Relaxed crystal structures

Ge3Sb2O9 (P63/m), relaxed in r2SCAN:
{"group": "P6_3/m", "cell": {"a": 7.117, "c": 9.691}, "sites": [["Sb", "4f", "1/3", "2/3", 0.988], ["Ge", "6h", 0.0807, 0.2882, 0.25], ["O", "6h", 0.2624, 0.1899, 0.25], ["O", "12i", 0.0995, 0.4323, 0.101]]}

Ba3Nb2O7(O2) (Cm), relaxed in r2SCAN:
{"group": "Cm", "cell": {"a": 10.381, "b": 6.046, "c": 7.957, "beta": 115.09}, "sites": [["Ba", "2a", 0, 0, 0], ["Ba", "2a", 0.1873, 0, 0.6065], ["Ba", "2a", 0.785, 0, 0.4049], ["Nb", "2a", 0.3988, 0, 0.2256], ["Nb", "2a", 0.5777, 0, 0.7915], ["O", "2a", 0.269, 0, 0.3229], ["O", "4b", 0.5121, 0.2474, 0.3132], ["O", "2a", 0.7237, 0, 0.7149], ["O", "4b", 0.4649, 0.246, 0.6921], ["O", "4b", 0.2781, 0.1248, 0.9642], ["O", "2a", 0.6213, 0, 0.0435]]}

Mg3Mo2O9 (Pnma), relaxed in r2SCAN:
{"group": "Pnma", "cell": {"a": 7.74, "b": 7.142, "c": 14.295}, "sites": [["Mg", "4a", 0, 0, 0], ["Mg", "4c", 0.1828, 0.75, 0.1343], ["Mg", "4c", 0.2067, 0.25, 0.4287], ["Mo", "4c", 0.2499, 0.25, 0.1684], ["Mo", "4c", 0.1426, 0.75, 0.3925], ["O", "4c", 0.0837, 0.75, 0.0103], ["O", "4c", 0.1654, 0.75, 0.2711], ["O", "4c", 0.4531, 0.25, 0.1124], ["O", "8d", 0.2455, 0.9536, 0.4355], ["O", "8d", 0.1372, 0.0435, 0.1334], ["O", "4c", 0.28, 0.25, 0.2895], ["O", "4c", 0.4194, 0.75, 0.0792]]}

Mg3Mo2O9 (Pnma), relaxed in HSEsol:
{"group": "Pnma", "cell": {"a": 7.699, "b": 7.098, "c": 14.242}, "sites": [["Mg", "4a", 0, 0, 0], ["Mg", "4c", 0.1848, 0.75, 0.1335], ["Mg", "4c", 0.2084, 0.25, 0.4268], ["Mo", "4c", 0.2515, 0.25, 0.1673], ["Mo", "4c", 0.1439, 0.75, 0.3909], ["O", "4c", 0.085, 0.75, 0.0099], ["O", "4c", 0.1642, 0.75, 0.2701], ["O", "4c", 0.4545, 0.25, 0.1128], ["O", "8d", 0.2466, 0.9527, 0.4334], ["O", "8d", 0.14, 0.0443, 0.1322], ["O", "4c", 0.2792, 0.25, 0.2876], ["O", "4c", 0.4225, 0.75, 0.0801]]}

Sr2Ca3O(O2)4 (C2/m), relaxed in r2SCAN:
{"group": "I2/m", "cell": {"a": 8.421, "b": 4.805, "c": 9.387, "beta": 81.73}, "sites": [["Ca", "2b", 0, 0.5, 0], ["Ca", "4i", 0.2738, 0, 0.9142], ["Sr", "4i", 0.0725, 0, 0.2938], ["O", "2a", 0, 0, 0], ["O", "4i", 0.4811, 0, 0.2396], ["O", "4i", 0.3468, 0, 0.1522], ["O", "4i", 0.806, 0, 0.4802], ["O", "4i", 0.7511, 0, 0.3383]]}

Ba2Sr3O(O2)4 (C2), relaxed in r2SCAN:
{"group": "I2", "cell": {"a": 8.423, "b": 5.228, "c": 10.071, "beta": 81.9}, "sites": [["Sr", "2a", 0, 0.5, 0], ["Sr", "4c", 0.292, 0.0018, 0.9046], ["Ba", "4c", 0.0906, 0.0008, 0.2893], ["O", "2a", 0, -0.0003, 0], ["O", "4c", 0.4227, 0.0001, 0.2701], ["O", "4c", 0.3913, 1.0036, 0.1299], ["O", "4c", 0.8119, 0.0142, 0.4655], ["O", "4c", 0.7651, 0.9712, 0.3308]]}

Ba2Sr3O(O2)4 (P1), relaxed in r2SCAN:
{"group": "P1", "cell": {"a": 6.637, "b": 7.436, "c": 9.937, "alpha": 111.16, "beta": 103.5, "gamma": 90.23}, "sites": [["Ba", "1a", 0, 0, 0], ["Ba", "1a", 0.0121, 0.1515, 0.4133], ["Ba", "1a", 0.4957, 0.4859, 0.504], ["Ba", "1a", 0.5119, 0.666, 0.9092], ["Sr", "1a", 0.0008, 0.7625, 0.5924], ["Sr", "1a", 0.0055, 0.579, 0.2072], ["Sr", "1a", 0.0135, 0.3869, 0.8234], ["Sr", "1a", 0.4821, 0.8709, 0.2988], ["Sr", "1a", 0.5076, 0.0768, 0.7096], ["Sr", "1a", 0.53, 0.2933, 0.1177], ["O", "1a", 0.1899, 0.3114, 0.2541], ["O", "1a", 0.19, 0.4973, 0.6518], ["O", "1a", 0.1956, 0.7071, 0.0532], ["O", "1a", 0.2423, 0.828, 0.4486], ["O", "1a", 0.2534, 0.1425, 0.8825], ["O", "1a", 0.2747, 0.9308, 0.8278], ["O", "1a", 0.3064, 0.5432, 0.0738], ["O", "1a", 0.3187, 0.3435, 0.6706], ["O", "1a", 0.322, 0.1547, 0.259], ["O", "1a", 0.6791, 0.1553, 0.5255], ["O", "1a", 0.6857, 0.0028, 0.1425], ["O", "1a", 0.7003, 0.8042, 0.7395], ["O", "1a", 0.7017, 0.62, 0.3447], ["O", "1a", 0.7675, 0.3271, 0.9642], ["O", "1a", 0.8028, 0.846, 0.1682], ["O", "1a", 0.8123, 0.6421, 0.7603], ["O", "1a", 0.816, 0.4586, 0.3679], ["O", "1a", 0.8468, 0.0798, 0.6135]]}

Ba2Ca3O(O2)4 (C2), relaxed in r2SCAN:
{"group": "C2", "cell": {"a": 12.188, "b": 5.158, "c": 8.309, "beta": 129.04}, "sites": [["Ba", "4c", 0.2183, 0, 0.6567], ["Ca", "2a", 0, 0.014, 0], ["Ca", "4c", 0.0751, 0.5044, 0.7955], ["O", "2a", 0, 0.5125, 0], ["O", "4c", 0.0544, 0.9785, 0.7721], ["O", "4c", 0.1307, 0.5011, 0.5587], ["O", "4c", 0.1823, 0.1184, 0.9493], ["O", "4c", 0.2169, 0.9991, 0.3396]]}

Ca3Mo2O9 (Pnma), relaxed in r2SCAN:
{"group": "Pnma", "cell": {"a": 8.555, "b": 7.685, "c": 15.494}, "sites": [["Ca", "4a", 0, 0, 0], ["Ca", "4c", 0.2148, 0.75, 0.1421], ["Ca", "4c", 0.1841, 0.25, 0.4251], ["Mo", "4c", 0.2406, 0.25, 0.1691], ["Mo", "4c", 0.1453, 0.75, 0.3963], ["O", "4c", 0.1149, 0.75, 0.0156], ["O", "4c", 0.1363, 0.75, 0.2836], ["O", "4c", 0.4276, 0.25, 0.1226], ["O", "8d", 0.2459, 0.9389, 0.4308], ["O", "8d", 0.1432, 0.0565, 0.1341], ["O", "4c", 0.2599, 0.25, 0.2815], ["O", "4c", 0.4485, 0.75, 0.066]]}

Ba2Sr3O(O2)4 (C2/m), relaxed in r2SCAN:
{"group": "C2/m", "cell": {"a": 12.768, "b": 3.659, "c": 9.825, "beta": 107.48}, "sites": [["Ba", "4i", 0.1938, 0, 0.2889], ["Sr", "4i", 0.5987, 0, 0.9028], ["Sr", "2c", 0, 0, 0.5], ["O", "2a", 0, 0, 0], ["O", "4i", 0.3626, 0, 0.533], ["O", "4i", 0.4546, 0, 0.6673], ["O", "4i", 0.7551, 0, 0.1238], ["O", "4i", 0.8444, 0, 0.26]]}

Ba2Sr3O(O2)4 (C2/m), relaxed in r2SCAN:
{"group": "C2/m", "cell": {"a": 7.593, "b": 3.641, "c": 17.066, "beta": 111.24}, "sites": [["Ba", "4i", 0.1064, 0, 0.2948], ["Sr", "4i", 0.6999, 0, 0.0916], ["Sr", "2d", 0, 0.5, 0.5], ["O", "2a", 0, 0, 0], ["O", "4i", 0.4596, 0, 0.1619], ["O", "4i", 0.3334, 0, 0.2105], ["O", "4i", 0.8832, 0, 0.3817], ["O", "4i", 0.7466, 0, 0.4254]]}

Ba2Sr3O(O2)4 (I4/mmm), relaxed in r2SCAN:
{"group": "I4/mmm", "cell": {"a": 3.681, "c": 32.474}, "sites": [["Ba", "4e", 0, 0, 0.0945], ["Sr", "4e", 0, 0, 0.3001], ["Sr", "2b", 0, 0, 0.5], ["O", "2a", 0, 0, 0], ["O", "4e", 0, 0, 0.1772], ["O", "4e", 0, 0, 0.2229], ["O", "4e", 0, 0, 0.3806], ["O", "4e", 0, 0, 0.4258]]}
